Relaxed structures: P21/m PbTi3O7(101) on R-3m NaYS2(0001)

1 cell of PbTi3O7(101) on 4 of NaYS2(0001), with [010] along [11-20]; the film is strained by +4.0% and +2.7% in the plane and −2.2% along its normal. The learned potential PET-MAD placed the film on the substrate, for up to three pairs of terminations. DFT then relaxed up to 6 Å on each side of the interface, with the rest of the substrate held and the rest of the film rigid, and the same atoms of each slab alone.

The interface (12 Na, 56 O, 8 Pb, 24 S, 24 Ti and 12 Y atoms), relaxed in r2SCAN+rVV10:
136
Lattice="-1.9793 3.4283 0 -11.8761 -6.8567 0 0 0 53.76" pbc="T T F"
Na -9.927 -3.445 6.665
Na -3.988 -0.017 6.665
S -7.933 -4.58 8.014
S -1.995 -1.152 8.014
S -11.868 -4.564 8.075
S -5.93 -1.136 8.075
Y -7.899 -2.277 9.526
Y -1.961 1.151 9.526
Y -9.919 -5.727 9.592
Y -3.981 -2.298 9.592
S -9.876 -3.414 11.068
S -5.961 -3.441 11.07
S -3.938 0.014 11.068
S -0.023 -0.012 11.07
Na -11.876 -4.571 12.845
Na -7.917 -4.571 12.845
Na -5.938 -1.143 12.845
Na -1.979 -1.143 12.845
S -9.897 -5.714 14.608
S -7.917 -2.286 14.608
S -3.959 -2.286 14.608
S -1.979 1.143 14.608
Y -9.897 -3.428 16.123
Y -5.938 -3.428 16.123
Y -3.959 0 16.123
Y 0 0 16.123
S -11.876 -4.571 17.638
S -7.917 -4.571 17.638
S -5.938 -1.143 17.638
S -1.979 -1.143 17.638
Na -9.897 -5.714 19.401
Na -7.917 -2.286 19.401
Na -3.959 -2.286 19.401
Na -1.979 1.143 19.401
S -11.868 -6.847 21.026
S -9.891 -3.416 20.978
S -4.06 -0.061 21.329
S -5.842 -3.37 21.531
Y -8.011 -4.613 22.534
Y -11.837 -4.541 22.531
Y -3.885 2.325 22.578
Y -6.074 -1.219 23.28
S -9.94 -5.727 24.085
S -8.332 -2.509 24.115
S -1.801 1.25 24.056
S -5.698 1.265 24.416
Na -3.478 0.211 25.539
O -6.445 -1.377 25.826
Na -11.717 -4.442 26.007
Ti -7.867 -2.271 26.491
O -7.265 -4.128 26.657
O -9.709 -3.249 27.049
Pb -6.401 0.668 27.119
Ti -10.783 -1.668 27.422
O -10.556 -6.035 27.494
O -4.088 0.034 27.544
O -1.431 1.534 28.219
O -7.173 -1.748 28.271
Ti -0.066 0.041 28.478
O -1.753 -0.933 28.771
Ti -3.066 0.593 28.848
O -8.484 -4.87 29.129
O -5.127 -0.576 29.895
Ti -6.704 -1.492 29.961
O -11.493 -6.564 30.161
O -5.944 -3.349 30.402
Pb -11.092 -3.973 30.573
O -8.406 -2.522 30.664
Ti -7.719 -4.218 30.78
O -3.014 0.595 30.8
O -9.125 -5.182 31.631
Ti -4.405 -0.314 31.705
O -3.788 -2.079 31.875
Pb -0.873 -0.438 32.044
O -6.241 -1.231 32.099
O -12.401 -4.8 32.373
Ti -5.432 -3.082 32.534
O -7.132 -4.02 32.684
O -3.6 0.307 33.373
Ti -8.793 -4.959 33.541
O -10.066 -3.445 33.57
O -10.431 -5.943 34.03
Ti -11.74 -4.365 34.062
O -5.027 -2.824 34.23
O -1.498 1.512 34.921
Ti -3.199 0.569 35.068
O -8.096 -4.584 35.229
O -2.387 -1.287 35.503
Pb -7.778 -2.033 35.558
O -4.837 -0.437 35.729
Ti -4.218 -2.208 35.897
O -11.367 -4.187 35.983
O -5.566 -3.156 36.738
Ti -12.726 -5.119 36.824
O -0.233 -0.027 36.994
Pb -9.194 -5.242 37.164
O -2.686 0.821 37.218
O -8.846 -2.747 37.493
Ti -1.878 -1.03 37.653
O -3.577 -1.967 37.804
O -11.921 -4.497 38.493
Ti -5.238 -2.907 38.66
O -6.511 -1.392 38.69
O -6.876 -3.89 39.15
Ti -8.185 -2.312 39.181
O -1.472 -0.771 39.349
O -9.819 -3.293 40.04
Ti -11.52 -4.235 40.188
O -4.542 -2.532 40.348
O -10.709 -6.091 40.623
Pb -4.223 0.019 40.677
O -1.282 1.615 40.849
Ti -0.663 -0.155 41.016
O -7.812 -2.135 41.102
O -2.008 -1.01 41.932
Ti -9.19 -3.084 41.953
O -8.545 -4.807 42.097
Pb -5.761 -3.291 42.198
O -11.004 -3.98 42.328
O -5.364 -0.678 42.55
Ti -10.271 -5.846 42.717
O -11.825 -6.748 42.885
O -8.377 -2.421 43.562
Ti -1.855 -0.866 43.961
O -3.141 0.611 43.98
Ti -4.867 -0.398 44.238
O -3.486 -1.873 44.432
O -11.807 -2.248 44.475
O -6.271 -1.21 45.115
Ti -7.929 -2.14 45.239
O -0.919 -0.338 45.374
O -7.109 -4.018 45.658
Pb -12.635 -4.213 45.864
Ti -8.903 -4.981 45.968
O -9.483 -3.106 46.014
O -9.96 -5.74 47.106

The strained slab of P21/m PbTi3O7(101) alone (56 O, 8 Pb and 24 Ti atoms), relaxed in r2SCAN+rVV10:
88
Lattice="-1.9793 3.4283 0 -11.8761 -6.8567 0 0 0 34.56" pbc="T T F"
O -7.017 -1.549 6.525
O -7.484 -4.178 7.636
Ti -8.061 -2.305 7.67
Pb -6.293 0.347 7.776
O -9.853 -3.261 7.991
O -4.168 -0.127 8.286
Ti -9.033 -5.146 8.404
O -10.684 -6.078 8.531
O -7.119 -1.602 9.155
O -1.591 1.413 9.2
Ti -0.208 -0.066 9.391
O -1.922 -1.071 9.662
Ti -3.227 0.442 9.687
O -8.611 -4.841 10.089
O -5.143 -0.547 10.768
Ti -6.686 -1.481 10.922
O -11.596 -6.625 11.079
O -5.96 -3.315 11.311
Pb -11.138 -4.125 11.439
O -8.436 -2.441 11.538
Ti -9.619 -1.017 11.695
O -3.053 0.54 11.7
O -9.135 -5.195 12.553
Ti -4.42 -0.297 12.621
O -3.803 -2.062 12.791
O -6.256 -1.214 13.015
Pb -0.888 -0.42 12.961
O -12.415 -4.782 13.29
Ti -5.447 -3.065 13.45
O -7.146 -4.002 13.601
O -3.615 0.325 14.29
Ti -8.808 -4.942 14.457
O -10.08 -3.427 14.487
O -10.446 -5.925 14.947
Ti -11.754 -4.347 14.978
O -5.041 -2.806 15.146
O -1.513 1.529 15.837
Ti -3.213 0.587 15.985
O -8.111 -4.567 16.145
O -2.402 -1.27 16.42
Pb -7.792 -2.016 16.474
O -4.852 -0.42 16.646
Ti -4.233 -2.19 16.813
O -11.382 -4.17 16.899
Ti -12.741 -5.101 17.74
O -5.58 -3.138 17.654
O -0.248 -0.009 17.91
Pb -9.209 -5.225 18.08
O -2.701 0.839 18.134
O -8.861 -2.73 18.409
Ti -1.892 -1.012 18.569
O -3.592 -1.95 18.72
O -11.936 -4.48 19.409
Ti -5.253 -2.89 19.576
O -6.525 -1.375 19.606
O -6.891 -3.873 20.066
Ti -8.199 -2.295 20.098
O -1.487 -0.754 20.265
O -9.834 -3.275 20.956
Ti -11.534 -4.218 21.104
O -4.556 -2.514 21.264
O -10.723 -6.074 21.539
Pb -4.237 0.036 21.593
O -1.297 1.632 21.765
Ti -0.678 -0.138 21.933
O -7.827 -2.117 22.019
O -2.022 -0.993 22.849
Ti -9.205 -3.067 22.869
O -8.56 -4.789 23.013
Pb -5.776 -3.274 23.115
O -11.018 -3.962 23.245
O -5.379 -0.661 23.466
Ti -10.285 -5.829 23.634
O -11.84 -6.731 23.802
O -8.392 -2.404 24.478
Ti -1.869 -0.848 24.878
O -3.155 0.628 24.896
Ti -4.881 -0.38 25.155
O -3.5 -1.856 25.349
O -9.842 -5.659 25.392
O -6.286 -1.193 26.031
Ti -7.944 -2.123 26.156
O -0.933 -0.321 26.29
O -7.123 -4.001 26.574
Pb -12.65 -4.196 26.78
Ti -8.918 -4.963 26.884
O -9.498 -3.089 26.93
O -9.975 -5.723 28.023
